Relaxed surfaces of IrGe2 (Fm-3m)

Miller indices refer to the conventional cell with roughly a = 5.9 Å. A slab's termination, or an adsorbate's site, needn't be the most stable one. Unless it was free, the lattice is the bulk crystal's, which may come from another functional.

A (111) slab (10 Ge and 5 Ir atoms), relaxed in r2SCAN:
15
Lattice="4.1835 0 0 -2.0918 3.623 0 0 0 29.6913" pbc="T T F"
Ge 2.092 1.208 7.268
Ir 0 0 8.031
Ge 0 2.415 8.886
Ge 0 0 10.556
Ir 0 2.415 11.422
Ge 2.092 1.208 12.281
Ge 0 2.415 14.002
Ir 2.092 1.208 14.846
Ge 0 0 15.689
Ge 2.092 1.208 17.41
Ir 0 0 18.269
Ge 0 2.415 19.135
Ge 0 0 20.805
Ir 0 2.415 21.66
Ge 2.092 1.208 22.423

A (110) slab (28 Ge and 14 Ir atoms), relaxed in r2SCAN:
42
Lattice="4.1835 0 0 0 11.8328 0 0 0 28.9623" pbc="T T F"
Ge 2.092 1.415 7.332
Ge 2.092 10.405 7.33
Ir 0 11.83 7.375
Ge 0 4.332 9.233
Ge 0 1.491 9.331
Ir 2.092 2.993 9.253
Ge 0 7.492 9.256
Ir 2.092 8.838 9.27
Ge 0 10.336 9.335
Ir 0 5.901 11.24
Ge 2.092 1.487 11.343
Ge 2.092 4.456 11.345
Ge 2.092 7.377 11.358
Ge 2.092 10.337 11.358
Ir 0 11.83 11.363
Ir 2.092 2.995 13.416
Ge 0 4.465 13.421
Ge 0 7.369 13.405
Ir 2.092 8.845 13.443
Ge 0 1.508 13.466
Ge 0 10.329 13.462
Ge 2.092 1.45 15.496
Ge 2.092 4.462 15.5
Ir 0 5.946 15.52
Ge 2.092 10.326 15.541
Ir 0 11.796 15.547
Ge 2.092 7.422 15.557
Ge 0 1.471 17.619
Ir 2.092 2.961 17.599
Ge 0 4.454 17.605
Ge 0 7.414 17.604
Ge 0 10.335 17.618
Ir 2.092 8.89 17.722
Ge 2.092 1.468 19.632
Ge 2.092 4.455 19.627
Ir 0 5.953 19.692
Ge 2.092 7.299 19.707
Ge 2.092 10.459 19.73
Ir 0 11.798 19.709
Ge 0 1.543 21.631
Ir 2.092 2.961 21.587
Ge 0 4.386 21.632

A (331) slab (20 Ge and 10 Ir atoms), relaxed in r2SCAN:
30
Lattice="4.1835 0 0 2.0918 9.1178 0 0 0 27.2145" pbc="T T F"
Ge 2.105 1.479 7.287
Ir 0.012 0.038 7.627
Ge 4.195 7.833 7.894
Ge 4.194 4.718 8.569
Ir 2.101 3.404 8.851
Ge 4.191 1.935 9.216
Ge 2.099 8.147 9.897
Ir 4.188 6.716 10.159
Ge 2.095 5.3 10.565
Ge 2.095 2.422 11.218
Ir 4.187 0.966 11.544
Ge 4.186 8.651 11.921
Ge 4.183 5.774 12.582
Ir 2.091 4.335 12.922
Ge 4.184 2.895 13.266
Ge 2.091 9.102 13.948
Ir 4.184 7.662 14.292
Ge 2.092 6.223 14.633
Ge 2.089 3.346 15.294
Ir 4.18 1.913 15.671
Ge 2.088 0.457 15.996
Ge 4.18 6.697 16.65
Ir 2.087 5.281 17.056
Ge 4.176 3.85 17.317
Ge 4.176 0.944 17.998
Ir 4.174 8.593 18.364
Ge 2.081 7.28 18.646
Ge 2.081 4.164 19.321
Ir 4.172 2.841 19.587
Ge 2.079 1.401 19.928
